Relaxed structures from a DFT study of one He atom in amorphous HfAl2O5

They can include metastable forms, forms that only their symmetry keeps from distorting, and reference structures, such as a clean host or a free molecule. Many lattices were held, and may come from another functional. Learned potentials proposed many of the starting structures, and made any amorphous part.

A cell of the film with one added He (28 Al, 1 He, 14 Hf and 70 O atoms), relaxed in r2SCAN+rVV10:
113
Lattice="10.9359 -0.1394 -0.2525 -0.1407 10.7246 0.3074 -0.2555 0.3071 10.7412" pbc="T T T"
Al 6.708 0.944 -0.023
O 10.37 3.637 0.226
O 5.216 9.019 0.209
O 7.544 10.197 0.185
O 8.75 7.688 0.301
O 2.891 8.619 0.282
O 5.92 6.626 0.363
O 10.077 10.073 0.39
O 8.123 1.768 0.645
Hf 8.267 3.826 0.587
Al 4.279 7.529 0.584
Hf 0.954 0.605 0.82
Hf 10.701 8.166 0.792
Al 3.908 10.091 0.85
O 5.227 0.731 0.881
Al 8.985 0.224 0.998
O 1.026 6.715 1.073
Al 3.398 3.304 1.436
O 2.149 4.62 1.436
O 1.921 2.197 1.554
O 4.928 4.641 1.813
O 7.618 5.416 1.782
O 10.496 1.156 1.88
Al 8.329 7.011 1.862
O 0.991 9.518 2.063
Hf 0.331 3.383 2.32
Al 5.939 6.226 2.259
O 4.407 7.231 2.346
O 9.224 3.451 2.384
Al 4.8 0.832 2.608
Al 1.901 6.003 2.627
O 9.884 7.184 2.61
O 7.008 7.809 2.642
O 3.468 10.214 2.676
O 4.202 2.469 2.83
O 8.528 10.307 2.901
O 0.461 5.19 3.32
Al 2.041 9.376 3.441
O 2.155 7.61 3.525
O 6.114 0.302 3.588
Al 5.051 3.915 3.649
O 3.194 5.262 3.774
Hf 10.253 0.508 3.944
O 6.624 3.053 3.903
Al 8.363 3.327 3.857
Al 10.143 5.943 3.886
O 5.854 5.687 4.079
O 0.316 2.593 4.226
Hf 7.437 9.205 4.218
Hf 4.003 7.218 4.401
O 8.731 4.949 4.487
O 8.615 1.711 4.574
O 1.159 10.376 4.581
Al 6.842 1.376 4.799
O 8.252 7.426 5.006
O 5.639 8.334 5.017
Al 7.34 5.935 5.107
O 9.318 9.554 5.067
O 4.319 3.537 5.331
Al 3 4.682 5.433
O -0.109 6.768 5.611
O 3.154 8.672 5.758
Al 0.891 2.637 5.918
Al 9.822 8.053 5.853
O 2.432 1.806 5.991
O 1.38 4.438 6.032
O -0.014 0.998 6.145
O 3.477 6.197 6.142
O 6.976 10.396 6.089
O 4.171 0.237 6.229
O 6.183 1.89 6.399
Al 4.245 2.039 6.362
He 8.109 3.566 6.407
Hf 1.857 10.453 6.558
Hf 5.188 9.389 6.718
O 7.087 5.695 6.826
Al 0.554 5.755 6.931
O 0.297 9.063 6.973
Al 2.986 7.561 7.312
O 10.068 5.136 7.6
O 9.279 7.599 7.557
Hf 7.436 0.791 7.669
Al 10.544 1.027 7.706
O 0.517 2.798 7.703
O 4.764 7.624 7.741
O 8.987 2.098 8.028
O 3.854 2.57 8.043
Al 5.838 6.266 7.978
Al 8.461 6.086 8.093
O 1.647 6.587 8.103
O 1.341 0.384 8.209
Al 10.208 8.949 8.166
O 2.753 9.156 8.164
O 9.222 10.386 8.232
O 6.285 9.798 8.471
O 5.049 4.983 8.831
Hf 10.094 3.57 8.938
O 7.114 7.073 8.904
O 6.186 1.77 9.066
Hf 2.114 2.412 9.109
Al 5.08 3.214 9.228
O 8.41 4.78 9.381
O 1.237 4.249 9.538
Al 1.889 9.729 9.579
O 0.295 8.792 9.832
O 0.145 1.853 9.872
Hf 6.696 8.677 10.141
Hf 1.556 6.052 10.218
O 2.503 0.606 10.355
O 3.605 3.361 10.443
O 3.431 6.351 10.46
O 6.106 3.84 10.688
Al 4.946 5.259 10.701

A cell of the film with one added He (28 Al, 1 He, 14 Hf and 70 O atoms), relaxed in r2SCAN+rVV10:
113
Lattice="10.9359 -0.1394 -0.2525 -0.1407 10.7246 0.3074 -0.2555 0.3071 10.7412" pbc="T T T"
Al 6.707 0.957 -0.026
O 10.365 3.617 0.228
O 5.218 9.013 0.221
O 7.532 10.202 0.196
O 8.746 7.688 0.304
O 2.893 8.613 0.273
O 5.925 6.623 0.368
O 10.059 10.07 0.399
Hf 8.268 3.827 0.597
Al 4.284 7.524 0.587
O 8.118 1.771 0.658
Hf 0.932 0.609 0.809
Hf 10.696 8.166 0.797
O 5.216 0.732 0.864
Al 3.897 10.085 0.853
Al 8.973 0.224 1.008
O 1.021 6.715 1.069
Al 3.393 3.3 1.434
O 2.148 4.62 1.44
O 1.912 2.197 1.542
O 4.93 4.64 1.818
O 7.62 5.416 1.795
O 10.487 1.156 1.887
Al 8.326 7.012 1.864
O 0.993 9.524 2.053
Hf 0.329 3.382 2.323
Al 5.942 6.225 2.267
O 9.225 3.458 2.396
O 4.41 7.232 2.35
Al 4.801 0.83 2.597
Al 1.896 6.005 2.629
O 9.881 7.18 2.617
O 7.007 7.81 2.645
O 3.474 10.208 2.677
O 4.201 2.465 2.824
O 8.527 10.305 2.91
O 0.458 5.191 3.322
Al 2.039 9.379 3.433
O 2.152 7.615 3.521
O 6.116 0.3 3.577
Al 5.059 3.91 3.642
O 3.19 5.272 3.774
Hf 10.255 0.501 3.948
O 6.631 3.046 3.891
Al 8.372 3.317 3.872
Al 10.139 5.936 3.897
O 5.861 5.68 4.085
O 0.319 2.589 4.224
Hf 7.439 9.195 4.219
Hf 4 7.221 4.401
O 8.744 4.921 4.531
O 8.618 1.704 4.587
O 1.156 10.369 4.58
Al 6.842 1.374 4.788
O 8.252 7.407 5.009
O 5.641 8.331 5.018
Al 7.346 5.909 5.123
O 9.316 9.544 5.069
O 4.321 3.537 5.32
Al 3.007 4.685 5.43
O -0.105 6.767 5.616
O 3.156 8.671 5.759
Al 0.902 2.637 5.913
Al 9.821 8.047 5.858
O 2.44 1.799 5.976
O 1.386 4.44 6.024
O -0.004 0.998 6.143
O 3.49 6.195 6.146
O 6.977 10.402 6.079
O 4.179 0.233 6.238
O 6.184 1.902 6.385
Al 4.244 2.041 6.354
Hf 1.86 10.446 6.557
Hf 5.202 9.389 6.714
O 7.097 5.658 6.842
Al 0.562 5.752 6.932
O 0.287 9.069 6.978
Al 2.992 7.557 7.313
Hf 7.446 0.818 7.649
O 10.077 5.151 7.611
O 9.268 7.609 7.561
Al 10.553 1.043 7.696
O 0.537 2.807 7.698
O 4.772 7.629 7.744
O 8.988 2.143 7.954
O 3.853 2.582 8.037
Al 5.843 6.264 7.979
Al 8.464 6.086 8.101
O 1.657 6.575 8.105
O 1.358 0.393 8.206
Al 10.193 8.963 8.167
O 2.728 9.138 8.163
O 9.224 10.413 8.236
O 6.313 9.805 8.463
He 4.363 0.211 8.81
O 5.046 4.99 8.837
Hf 10.09 3.576 8.931
O 7.115 7.075 8.903
O 6.216 1.798 9.058
Hf 2.114 2.413 9.113
Al 5.084 3.225 9.222
O 8.416 4.788 9.395
O 1.232 4.242 9.551
Al 1.873 9.723 9.579
O 0.119 1.847 9.85
O 0.278 8.804 9.834
Hf 6.695 8.684 10.141
Hf 1.56 6.048 10.219
O 2.473 0.602 10.375
O 3.607 3.359 10.441
O 3.434 6.347 10.468
O 6.107 3.842 10.691
Al 4.951 5.26 10.707

A cell of the film with one added He (28 Al, 1 He, 14 Hf and 70 O atoms), relaxed in r2SCAN+rVV10:
113
Lattice="10.9359 -0.1394 -0.2525 -0.1407 10.7246 0.3074 -0.2555 0.3071 10.7412" pbc="T T T"
Al 6.707 0.943 -0.03
O 10.362 3.649 0.216
O 5.222 9.022 0.206
O 7.539 10.193 0.195
O 8.754 7.694 0.309
O 2.899 8.625 0.28
O 5.93 6.629 0.367
O 10.068 10.071 0.406
O 8.122 1.766 0.642
Hf 8.262 3.822 0.583
Al 4.286 7.534 0.587
Hf 0.941 0.612 0.809
Hf 10.711 8.175 0.809
Al 3.909 10.095 0.846
O 5.225 0.736 0.874
Al 8.975 0.222 1.007
O 1.067 6.741 1.095
Al 3.395 3.299 1.434
O 2.152 4.621 1.437
O 1.911 2.2 1.546
O 4.93 4.644 1.816
O 7.623 5.417 1.783
O 10.49 1.159 1.881
Al 8.331 7.014 1.865
O 0.999 9.534 2.064
Hf 0.323 3.386 2.316
Al 5.943 6.228 2.265
O 9.22 3.452 2.384
O 4.411 7.236 2.35
Al 4.805 0.834 2.603
Al 1.907 6.012 2.634
O 9.886 7.18 2.618
O 7.012 7.808 2.652
O 3.477 10.214 2.676
O 4.202 2.468 2.827
O 8.528 10.306 2.912
O 0.463 5.191 3.318
Al 2.049 9.384 3.44
O 2.159 7.621 3.537
O 6.117 0.302 3.584
Al 5.057 3.915 3.645
O 3.195 5.271 3.775
Hf 10.256 0.502 3.945
O 6.63 3.05 3.892
Al 8.372 3.318 3.865
Al 10.146 5.936 3.897
O 5.86 5.683 4.08
O 0.313 2.594 4.22
Hf 7.438 9.198 4.228
Hf 4.005 7.223 4.408
O 8.744 4.926 4.518
O 8.619 1.706 4.582
O 1.161 10.374 4.583
Al 6.843 1.379 4.793
O 8.252 7.41 5.017
O 5.641 8.334 5.027
Al 7.345 5.911 5.112
O 9.318 9.545 5.072
O 4.321 3.541 5.325
Al 3.004 4.686 5.432
O -0.101 6.768 5.616
O 3.159 8.674 5.77
Al 0.897 2.639 5.909
Al 9.825 8.046 5.862
O 2.438 1.805 5.974
O 1.384 4.44 6.027
O -0.005 0.996 6.138
O 3.479 6.198 6.149
O 6.972 10.402 6.088
O 4.177 0.24 6.246
O 6.185 1.908 6.387
Al 4.245 2.044 6.358
Hf 1.862 10.453 6.56
Hf 5.187 9.388 6.729
O 7.08 5.651 6.825
Al 0.554 5.748 6.936
O 0.295 9.068 6.982
Al 2.984 7.558 7.323
O 10.053 5.118 7.574
O 9.284 7.589 7.567
Hf 7.433 0.808 7.65
Al 10.546 1.032 7.689
O 0.526 2.8 7.694
O 4.766 7.619 7.751
O 8.982 2.123 7.951
O 3.849 2.575 8.04
Al 5.836 6.256 7.978
Al 8.448 6.057 8.066
O 1.643 6.58 8.116
O 1.353 0.397 8.203
Al 10.201 8.955 8.172
O 2.752 9.155 8.17
O 9.22 10.399 8.232
O 6.295 9.801 8.47
O 5.046 4.981 8.838
Hf 10.079 3.563 8.918
O 7.12 7.062 8.895
O 6.186 1.772 9.059
Hf 2.109 2.414 9.104
Al 5.075 3.214 9.23
O 8.382 4.742 9.358
O 1.224 4.247 9.54
Al 1.888 9.738 9.581
He 10.129 6.42 9.793
O 0.291 8.828 9.844
O 0.118 1.848 9.855
Hf 6.701 8.676 10.137
Hf 1.573 6.039 10.243
O 2.496 0.611 10.358
O 3.598 3.36 10.441
O 3.444 6.353 10.464
O 6.098 3.832 10.696
Al 4.954 5.262 10.706

A cell of the film with one added He (28 Al, 1 He, 14 Hf and 70 O atoms), relaxed in r2SCAN+rVV10:
113
Lattice="10.9359 -0.1394 -0.2525 -0.1407 10.7246 0.3074 -0.2555 0.3071 10.7412" pbc="T T T"
Al 6.703 0.934 -0.022
O 10.367 3.601 0.231
O 5.209 9.021 0.204
O 7.538 10.188 0.205
O 8.749 7.687 0.301
O 2.886 8.615 0.282
O 5.922 6.627 0.366
O 10.066 10.073 0.394
O 8.115 1.766 0.646
Hf 8.272 3.826 0.596
Al 4.279 7.529 0.586
Hf 0.942 0.607 0.811
Hf 10.698 8.166 0.791
Al 3.902 10.091 0.849
O 5.22 0.731 0.88
Al 8.979 0.225 1.006
O 1.021 6.712 1.069
Al 3.397 3.303 1.436
O 2.148 4.619 1.44
O 1.918 2.195 1.544
O 4.932 4.637 1.811
O 7.621 5.416 1.792
O 10.494 1.153 1.883
Al 8.329 7.012 1.862
O 0.989 9.522 2.056
Hf 0.331 3.38 2.322
Al 5.942 6.225 2.261
O 4.409 7.231 2.348
O 9.223 3.452 2.396
Al 4.795 0.829 2.607
Al 1.896 6.002 2.63
O 9.885 7.179 2.61
O 7.007 7.812 2.639
O 3.466 10.21 2.676
O 4.2 2.467 2.831
O 8.527 10.31 2.911
O 0.456 5.189 3.322
Al 2.037 9.376 3.435
O 2.154 7.611 3.521
O 6.11 0.293 3.585
Al 5.058 3.91 3.647
O 3.194 5.266 3.775
Hf 10.256 0.504 3.947
O 6.629 3.043 3.896
Al 8.37 3.317 3.874
Al 10.137 5.94 3.896
O 5.862 5.68 4.078
O 0.317 2.59 4.225
Hf 7.441 9.196 4.22
Hf 4.003 7.219 4.401
O 8.741 4.923 4.529
O 8.617 1.704 4.59
O 1.156 10.371 4.58
Al 6.843 1.367 4.788
O 8.274 7.411 4.981
O 5.646 8.323 5.023
Al 7.348 5.928 5.108
O 9.319 9.551 5.071
O 4.327 3.538 5.33
Al 3.009 4.683 5.433
O -0.098 6.769 5.612
O 3.156 8.67 5.758
Al 0.898 2.64 5.913
Al 9.831 8.052 5.851
O 2.438 1.805 5.976
O 1.386 4.44 6.026
O -0.007 1.001 6.144
O 3.486 6.196 6.145
O 6.981 10.384 6.084
O 4.166 0.23 6.237
O 6.173 1.868 6.379
Al 4.244 2.035 6.356
Hf 1.86 10.453 6.557
Hf 5.192 9.388 6.719
O 7.098 5.726 6.826
Al 0.56 5.753 6.929
O 0.298 9.068 6.974
Al 2.988 7.561 7.313
O 10.069 5.147 7.597
O 9.274 7.618 7.553
Hf 7.438 0.794 7.654
Al 10.546 1.042 7.698
O 0.53 2.807 7.699
He 7.031 3.628 7.737
O 4.763 7.63 7.748
O 8.984 2.132 7.976
O 3.852 2.573 8.038
Al 5.838 6.274 7.98
Al 8.468 6.107 8.099
O 1.652 6.583 8.103
O 1.347 0.39 8.204
Al 10.205 8.966 8.163
O 2.747 9.153 8.165
O 9.221 10.406 8.233
O 6.295 9.8 8.469
O 5.045 4.988 8.829
Hf 10.093 3.579 8.932
O 7.113 7.08 8.908
O 6.173 1.75 9.067
Hf 2.114 2.412 9.108
Al 5.076 3.211 9.231
O 8.445 4.824 9.411
O 1.232 4.248 9.546
Al 1.886 9.73 9.578
O 0.288 8.803 9.83
O 0.13 1.848 9.855
Hf 6.693 8.68 10.145
Hf 1.56 6.053 10.218
O 2.496 0.605 10.355
O 3.607 3.36 10.442
O 3.434 6.35 10.465
O 6.116 3.845 10.675
Al 4.952 5.261 10.699

A cell of the film with one added He (28 Al, 1 He, 14 Hf and 70 O atoms), relaxed in r2SCAN+rVV10:
113
Lattice="10.9359 -0.1394 -0.2525 -0.1407 10.7246 0.3074 -0.2555 0.3071 10.7412" pbc="T T T"
Al 6.693 0.945 -0.021
O 10.358 3.613 0.226
O 5.177 9.023 0.214
O 2.859 8.62 0.29
O 7.5 10.18 0.253
O 5.902 6.628 0.383
O 8.716 7.656 0.393
O 10.027 10.074 0.383
Hf 8.262 3.837 0.6
Al 4.251 7.532 0.6
O 8.107 1.773 0.65
Hf 0.908 0.613 0.789
Hf 10.669 8.166 0.795
O 5.201 0.744 0.873
Al 3.88 10.101 0.852
Al 8.955 0.225 1.022
O 0.997 6.718 1.066
Al 3.387 3.306 1.438
O 2.143 4.627 1.448
O 1.906 2.197 1.51
O 4.918 4.645 1.825
O 7.601 5.411 1.826
O 10.483 1.158 1.877
Al 8.324 6.998 1.946
O 0.961 9.534 2.048
Hf 0.331 3.388 2.311
Al 5.926 6.23 2.277
O 9.226 3.465 2.394
O 4.396 7.241 2.359
Al 4.788 0.837 2.605
Al 1.896 6.015 2.637
O 9.892 7.184 2.661
O 6.987 7.815 2.676
O 3.457 10.217 2.674
O 4.185 2.473 2.837
O 8.524 10.314 2.929
O 0.464 5.189 3.322
Al 2.021 9.388 3.417
O 2.146 7.629 3.526
O 6.104 0.308 3.585
Al 5.055 3.92 3.648
O 3.192 5.29 3.782
Hf 10.261 0.511 3.946
O 6.628 3.053 3.883
Al 8.369 3.327 3.869
Al 10.154 5.923 3.913
O 5.855 5.689 4.096
O 0.327 2.603 4.207
Hf 7.433 9.207 4.243
Hf 4 7.245 4.415
O 8.744 4.926 4.539
O 8.619 1.715 4.588
O 1.164 10.39 4.568
Al 6.84 1.388 4.784
O 8.254 7.416 5.014
Al 7.345 5.919 5.131
O 5.642 8.341 5.053
O 9.319 9.558 5.081
O 4.336 3.561 5.334
Al 3.019 4.706 5.437
O -0.096 6.765 5.622
Al 9.834 8.05 5.84
O 3.162 8.69 5.775
Al 0.924 2.66 5.891
O 2.464 1.824 5.95
O 1.396 4.461 6.019
O 0.028 1.029 6.117
O 6.97 10.415 6.091
O 3.488 6.218 6.154
O 4.191 0.253 6.26
O 6.194 1.926 6.382
Al 4.258 2.059 6.361
Hf 1.886 10.472 6.543
Hf 5.201 9.401 6.758
O 7.109 5.679 6.853
Al 0.574 5.765 6.941
O 0.339 9.068 6.93
Al 2.996 7.578 7.327
Hf 7.453 0.834 7.634
O 10.088 5.181 7.625
O 9.298 7.645 7.552
Al 10.57 1.095 7.658
O 0.552 2.837 7.684
O 4.774 7.63 7.768
O 8.981 2.183 7.951
O 3.855 2.582 8.045
Al 5.85 6.268 7.993
Al 8.478 6.124 8.105
O 1.661 6.597 8.116
Al 10.25 9.021 8.104
O 9.269 10.479 8.107
O 1.36 0.407 8.183
O 2.764 9.169 8.178
O 6.31 9.83 8.496
O 5.043 4.993 8.838
Hf 10.084 3.597 8.93
O 7.116 7.087 8.918
O 6.201 1.786 9.065
Hf 2.118 2.428 9.116
Al 5.088 3.226 9.229
He 8.456 9.008 9.288
O 8.424 4.821 9.404
O 1.231 4.253 9.556
Al 1.88 9.747 9.578
O 0.117 1.853 9.827
O 0.261 8.85 9.823
Hf 1.548 6.058 10.221
Hf 6.659 8.665 10.193
O 2.48 0.611 10.352
O 3.61 3.38 10.445
O 3.421 6.354 10.474
O 6.106 3.855 10.693
Al 4.932 5.26 10.711

A cell of the film with one added He (28 Al, 1 He, 14 Hf and 70 O atoms), relaxed in r2SCAN+rVV10:
113
Lattice="10.9359 -0.1394 -0.2525 -0.1407 10.7246 0.3074 -0.2555 0.3071 10.7412" pbc="T T T"
Al 6.665 0.898 0.007
O 10.332 3.505 0.204
O 5.169 9.008 0.157
O 8.74 7.659 0.297
O 2.858 8.58 0.284
O 7.468 10.132 0.338
O 5.917 6.621 0.367
O 9.999 10.047 0.446
Hf 8.258 3.786 0.601
Al 4.269 7.512 0.579
Hf 0.878 0.593 0.778
O 8.014 1.735 0.789
Hf 10.683 8.148 0.789
Al 3.863 10.062 0.849
O 5.156 0.719 0.86
O 0.994 6.679 1.046
Al 8.921 0.196 1.088
Al 3.381 3.272 1.421
O 2.141 4.595 1.442
O 1.894 2.167 1.498
O 4.929 4.629 1.814
O 7.615 5.395 1.779
O 10.466 1.138 1.89
Al 8.323 6.99 1.861
O 0.986 9.52 2.027
Hf 0.323 3.362 2.31
Al 5.94 6.216 2.265
O 4.413 7.233 2.346
O 9.234 3.469 2.396
Al 4.773 0.811 2.599
Al 1.891 5.987 2.625
O 9.878 7.166 2.615
O 7.012 7.786 2.661
O 3.462 10.178 2.682
O 4.181 2.453 2.823
O 8.543 10.271 2.981
O 0.455 5.174 3.315
Al 2.019 9.362 3.412
O 2.143 7.601 3.51
O 6.098 0.288 3.568
Al 5.056 3.902 3.629
O 3.196 5.273 3.767
O 6.631 3.039 3.868
Al 8.374 3.308 3.867
Al 10.14 5.922 3.894
Hf 10.258 0.477 3.956
O 5.862 5.671 4.083
O 0.329 2.572 4.204
Hf 7.44 9.162 4.26
Hf 4 7.225 4.396
O 8.745 4.909 4.532
O 8.616 1.693 4.573
O 1.146 10.338 4.573
Al 6.835 1.372 4.756
O 8.263 7.387 5.022
Al 7.346 5.892 5.125
O 5.642 8.316 5.051
O 9.31 9.537 5.126
O 4.332 3.536 5.318
Al 3.023 4.687 5.421
O -0.096 6.757 5.611
O 3.155 8.663 5.767
O 2.466 1.785 5.926
Al 0.933 2.632 5.883
Al 9.835 8.031 5.871
O 1.399 4.44 6.001
O 0.028 0.993 6.121
O 3.502 6.195 6.143
O 6.967 10.401 6.078
O 4.191 0.223 6.267
Al 4.252 2.033 6.346
O 6.184 1.91 6.359
Hf 1.88 10.432 6.546
O 7.104 5.644 6.844
Hf 5.206 9.381 6.753
Al 0.58 5.745 6.922
O 0.307 9.055 6.988
Al 3.004 7.549 7.32
Hf 7.463 0.844 7.593
Al 10.578 1.053 7.644
O 10.097 5.167 7.614
O 9.269 7.614 7.574
O 0.591 2.807 7.674
O 9.021 2.196 7.765
O 4.78 7.614 7.764
O 3.867 2.539 8.042
Al 5.848 6.243 7.982
Al 8.468 6.083 8.108
O 1.67 6.563 8.105
O 1.383 0.39 8.174
Al 10.191 8.98 8.161
O 2.761 9.134 8.174
O 9.233 10.441 8.209
O 6.344 9.826 8.478
O 5.039 4.967 8.825
Hf 10.091 3.564 8.885
O 7.115 7.058 8.908
O 6.246 1.763 9.078
Hf 2.124 2.387 9.11
Al 5.096 3.199 9.224
O 8.423 4.761 9.385
O 1.219 4.216 9.561
Al 1.879 9.719 9.572
He 8.763 1.171 9.673
O 0.092 1.804 9.789
O 0.264 8.847 9.838
Hf 6.68 8.673 10.147
Hf 1.563 6.023 10.211
O 2.457 0.574 10.356
O 3.606 3.343 10.432
O 3.434 6.324 10.469
O 6.104 3.837 10.677
Al 4.95 5.248 10.702

A cell of the film with one added He (28 Al, 1 He, 14 Hf and 70 O atoms), relaxed in r2SCAN+rVV10:
113
Lattice="10.6188 0.1594 -0.0036 0.1585 11.3097 0.2299 -0.0048 0.2298 10.8991" pbc="T T T"
O 4.131 7.59 0.537
Al 8.97 1.442 0.613
O 8.213 5.821 0.601
O 5.175 1.718 0.674
O 2.61 3.317 0.679
Al 2.276 7.643 0.849
O 6.874 8.382 0.803
O 1.634 6.001 0.909
O 0.824 8.774 0.906
O 4.901 4.961 1.021
Al 7.952 9.859 1.029
O 1.75 0.114 1.146
Al 4.313 3.212 1.149
Hf 5.113 9.129 1.512
Al 0.372 10.281 1.714
O 6.482 10.664 1.771
O 10.243 1.658 1.873
Al 6.178 1.052 2.013
O 7.774 1.749 1.966
O 10.572 4.489 2.133
O 9.287 9.921 2.239
Hf 1.318 2.822 2.352
Hf 8.798 5.425 2.357
O 2.526 7.514 2.63
O 4.975 3.368 2.828
Al 5.28 5.088 2.789
O 2.954 1.664 2.948
O 9.851 7.037 2.929
O 3.998 10.354 2.889
O 6.882 5.747 3.03
Hf 1.179 5.877 3.095
Al 2.524 11.268 3.127
O 2.324 4.285 3.217
O 5.149 8.286 3.45
O 1.059 10.204 3.358
Hf 9.128 1.923 3.623
Al 9.317 8.663 3.554
O 5.529 1.021 3.661
O 8.541 3.846 3.777
Al 4.249 2.258 3.979
O 0.551 2.11 4.118
Al 3.462 7.303 4.107
O 7.696 8.439 4.051
O 4.638 5.969 4.157
O 8.137 0.364 4.41
Al 4.591 9.725 4.42
Hf 6.513 7.049 4.597
O 2.004 6.585 4.813
Al 6.495 0.374 4.965
O 10.212 8.92 5.035
O 0.147 5.019 5.077
O 2.426 11.263 5.063
O 3.486 8.688 5.248
Al 0.991 9.958 5.156
Al 1.112 1.176 5.492
O 4.379 2.592 5.642
O 5.767 10.232 5.609
O 9.142 2.301 5.746
Hf 9.1 4.328 5.708
O 7.834 5.966 5.765
O 10.624 11.425 5.968
Al 8.77 0.576 6.296
Al 1.332 5.863 6.259
O 6.773 1.233 6.449
O 5.889 7.503 6.531
O 1.355 9.091 6.72
O 8.325 10.132 6.822
Al 2.988 8.498 6.929
O 1.633 1.901 6.978
O 7.353 3.895 7.075
Hf 9.922 8.748 7.074
Hf 5.583 2.719 7.181
O 2.124 4.472 7.218
O 2.808 6.814 7.224
O 10.586 6.748 7.263
Hf 6.501 9.337 7.402
O 10.049 3.95 7.617
O 5.059 4.769 7.63
Hf 6.823 5.937 7.639
Al 3.451 5.399 7.938
O 4.167 9.288 8.015
O 9.004 0.96 8.131
Al 1.085 3.365 8.144
O 7.948 7.956 8.059
Al 2.624 1.192 8.223
O 4.343 1.423 8.384
Hf 8.491 2.872 8.578
O 10.386 9.833 8.727
Al 10.133 5.828 8.765
O 8.378 5.518 8.873
O 6.58 2.323 9.035
O 6.591 10.479 9.009
O 1.646 2.172 9.412
O 2.311 11.074 9.357
O 0.811 4.678 9.472
O 6.067 6.758 9.523
Al 3.361 9.649 9.553
Al 9.237 10.961 9.608
O 3.444 5.519 9.718
O 10.074 7.269 9.817
Hf 5.728 0.667 9.85
O 2.138 8.405 9.919
Al 0.282 8.636 10.121
Hf 7.989 7.477 10.195
Al 1.321 0.731 10.401
O 9.148 2.943 10.363
O 7.826 0.411 10.645
Al 4.743 6.372 10.605
O 8.929 9.387 10.57
Al 2.013 4.982 10.679
O 4.48 10.431 10.737
He 6.871 3.992 10.949
O 10.424 11.632 10.912

A cell of the film with one added He (28 Al, 1 He, 14 Hf and 70 O atoms), relaxed in r2SCAN+rVV10:
113
Lattice="10.6188 0.1594 -0.0036 0.1585 11.3097 0.2299 -0.0048 0.2298 10.8991" pbc="T T T"
O 4.141 7.571 0.543
Al 8.959 1.448 0.623
O 8.179 5.794 0.583
O 5.185 1.706 0.68
O 2.625 3.32 0.68
Al 2.282 7.643 0.845
O 6.875 8.376 0.802
O 1.65 6 0.909
O 0.825 8.774 0.903
O 4.962 4.932 0.984
Al 7.952 9.854 1.03
O 1.749 0.106 1.143
Al 4.331 3.204 1.136
Hf 5.114 9.122 1.512
Al 0.37 10.281 1.711
O 6.485 10.653 1.784
O 10.243 1.657 1.873
Al 6.179 1.04 2.023
O 7.771 1.744 1.982
O 10.587 4.495 2.105
O 9.288 9.917 2.237
Hf 1.32 2.821 2.348
Hf 8.804 5.411 2.332
O 2.525 7.522 2.627
O 4.944 3.375 2.828
Al 5.293 5.088 2.761
O 2.946 1.655 2.946
O 9.848 7.029 2.915
O 3.999 10.352 2.889
O 6.894 5.742 3.023
Hf 1.182 5.877 3.091
Al 2.521 11.262 3.125
O 2.316 4.281 3.227
O 1.053 10.204 3.357
O 5.154 8.289 3.451
Al 9.32 8.656 3.548
Hf 9.135 1.917 3.629
O 5.525 1.033 3.668
O 8.583 3.849 3.765
Al 4.228 2.256 3.985
O 7.699 8.439 4.047
O 0.555 2.112 4.119
O 4.643 5.969 4.127
Al 3.466 7.305 4.1
O 8.128 0.368 4.42
Al 4.593 9.727 4.421
Hf 6.519 7.047 4.587
He 6.336 3.922 4.83
O 2.012 6.584 4.81
Al 6.487 0.383 4.973
O 10.21 8.918 5.032
O 0.155 5.022 5.08
O 2.421 11.257 5.064
O 3.49 8.686 5.247
Al 0.985 9.96 5.155
Al 1.115 1.175 5.492
O 5.766 10.236 5.612
O 9.137 2.306 5.743
O 4.339 2.539 5.665
Hf 9.113 4.33 5.71
O 7.836 5.959 5.76
O 10.619 11.43 5.966
Al 8.765 0.587 6.305
Al 1.336 5.869 6.259
O 6.768 1.244 6.456
O 5.895 7.503 6.521
O 1.354 9.094 6.718
O 8.324 10.14 6.829
Al 2.987 8.501 6.925
O 1.623 1.9 6.982
O 7.353 3.896 7.098
Hf 9.918 8.752 7.074
Hf 5.567 2.714 7.189
O 2.122 4.474 7.218
O 2.806 6.818 7.224
O 10.588 6.753 7.265
Hf 6.501 9.335 7.402
O 10.046 3.949 7.625
O 5.055 4.772 7.608
Hf 6.827 5.936 7.632
Al 3.45 5.401 7.934
O 4.167 9.289 8.011
O 8.994 0.978 8.142
Al 1.083 3.365 8.144
O 7.955 7.958 8.053
Al 2.619 1.192 8.223
O 4.337 1.422 8.394
Hf 8.474 2.895 8.602
O 10.385 9.837 8.727
Al 10.138 5.83 8.766
O 8.382 5.524 8.87
O 6.591 10.482 9.007
O 6.561 2.339 9.051
O 1.641 2.171 9.415
O 2.309 11.073 9.355
O 0.814 4.678 9.474
O 6.066 6.771 9.502
Al 3.363 9.651 9.549
Al 9.232 10.966 9.608
O 3.45 5.516 9.713
O 10.077 7.267 9.826
Hf 5.727 0.665 9.854
O 2.144 8.406 9.919
Al 0.282 8.638 10.12
Hf 7.99 7.472 10.191
Al 1.318 0.728 10.4
O 9.102 2.975 10.399
Al 4.758 6.364 10.592
O 8.927 9.388 10.567
O 7.82 0.412 10.651
Al 2.021 4.979 10.678
O 4.482 10.425 10.738
O 10.418 11.639 10.91
